Relaxed crystal structures

GeSb (Fm-3m), relaxed in PBEsol:
{"group": "Fm-3m", "cell": {"a": 5.73}, "sites": [["Ge", "4a", 0, 0, 0], ["Sb", "4b", 0.5, 0.5, 0.5]]}

CaGeSb2 (P4/mmm), relaxed in r2SCAN:
{"group": "P4/mmm", "cell": {"a": 4.783, "c": 4.413}, "sites": [["Ca", "1a", 0, 0, 0], ["Ge", "1c", 0.5, 0.5, 0], ["Sb", "2e", 0, 0.5, 0.5]]}

CaGe3Sb3Te (P4/mmm), relaxed in r2SCAN:
{"group": "P4/mmm", "cell": {"a": 4.152, "c": 12.525}, "sites": [["Ca", "1a", 0, 0, 0], ["Te", "1c", 0.5, 0.5, 0], ["Sb", "2g", 0, 0, 0.2685], ["Ge", "2h", 0.5, 0.5, 0.2734], ["Ge", "1b", 0, 0, 0.5], ["Sb", "1d", 0.5, 0.5, 0.5]]}

CaGe4Sb3Te2 (R-3m), relaxed in r2SCAN:
{"group": "R-3m", "cell": {"a": 4.145, "c": 52.871}, "sites": [["Ca", "3a", 0, 0, 0], ["Sb", "6c", 0, 0, 0.1033], ["Ge", "6c", 0, 0, 0.198], ["Te", "6c", 0, 0, 0.2947], ["Ge", "6c", 0, 0, 0.4074], ["Sb", "3b", 0, 0, 0.5]]}

CaGeTe2 (R-3m), no spin, relaxed in r2SCAN:
{"group": "R-3m", "cell": {"a": 4.372, "c": 21.706}, "sites": [["Ca", "3a", 0, 0, 0], ["Ge", "3b", 0, 0, 0.5], ["Te", "6c", 0, 0, 0.2445]]}

SrCu2GeSb (P4/nmm), relaxed in PBEsol:
{"group": "P4/nmm", "origin": 2, "cell": {"a": 4.321, "c": 10.569}, "sites": [["Sr", "2c", 0.25, 0.25, 0.2396], ["Ge", "2a", 0.75, 0.25, 0], ["Cu", "2c", 0.25, 0.25, 0.8825], ["Cu", "2b", 0.75, 0.25, 0.5], ["Sb", "2c", 0.25, 0.25, 0.6372]]}

Ni3GeSb (P-6m2), relaxed in r2SCAN:
{"group": "P-6m2", "cell": {"a": 3.937, "c": 5.175}, "sites": [["Ni", "2g", 0, 0, 0.2485], ["Ni", "1e", "2/3", "1/3", 0], ["Ge", "1c", "1/3", "2/3", 0], ["Sb", "1f", "2/3", "1/3", 0.5]]}
